Relaxed crystal structures

Sr6Co4O13 (Cmmm), relaxed in r2SCAN:
{"group": "Cmmm", "cell": {"a": 5.52, "b": 19.807, "c": 5.507}, "sites": [["Sr", "2a", 0, 0, 0], ["Sr", "2c", 0.5, 0, 0.5], ["Sr", "4i", 0, 0.1802, 0], ["Sr", "4j", 0, 0.3233, 0.5], ["Co", "4i", 0, 0.4062, 0], ["Co", "4j", 0, 0.1083, 0.5], ["O", "2b", 0.5, 0, 0], ["O", "4i", 0, 0.3115, 0], ["O", "4j", 0, 0.2008, 0.5], ["O", "16r", 0.2374, 0.0895, 0.2616]]}

Sr3MgTiO6 (R-3c), no spin, relaxed in r2SCAN:
{"group": "R-3c", "cell": {"a": 9.72, "c": 10.888}, "sites": [["Sr", "18e", 0.3616, 0, 0.25], ["Mg", "6a", 0, 0, 0.25], ["Ti", "6b", 0, 0, 0], ["O", "36f", 0.0217, 0.1705, 0.389]]}
